Relaxed structures from a DFT study of the gas-phase insertion NbF5 + SiF2 → Nb(SiF3)F4

They can include metastable forms and fragments. Learned potentials proposed many of the starting structures.

A free molecule (7 F, 1 Nb and 1 Si atoms, singlet), relaxed in ωB97X-D3(BJ):
9
pbc="F F F"
Nb 0.964 0.559 0.553
F -0.469 0.929 1.693
F 1.884 -0.431 1.792
F 1.255 2.314 0.109
F 1.896 -0.122 -0.908
F -1.666 -1.698 0.351
Si -1.038 -0.626 -0.634
F -0.678 -1.377 -1.98
F -2.147 0.453 -0.978

The reactants' complex (7 F, 1 Nb and 1 Si atoms, singlet), relaxed in ωB97X-D3(BJ):
9
pbc="F F F"
Nb -0.381 -0.462 0.709
F -1.873 0.643 0.678
F 1.242 -1.267 0.343
F -0.451 -0.173 -1.362
F -1.341 -2.012 0.652
F -0.056 -0.231 2.488
F 0.616 1.297 0.168
Si 0.418 1.455 -1.685
F 1.827 0.75 -1.991
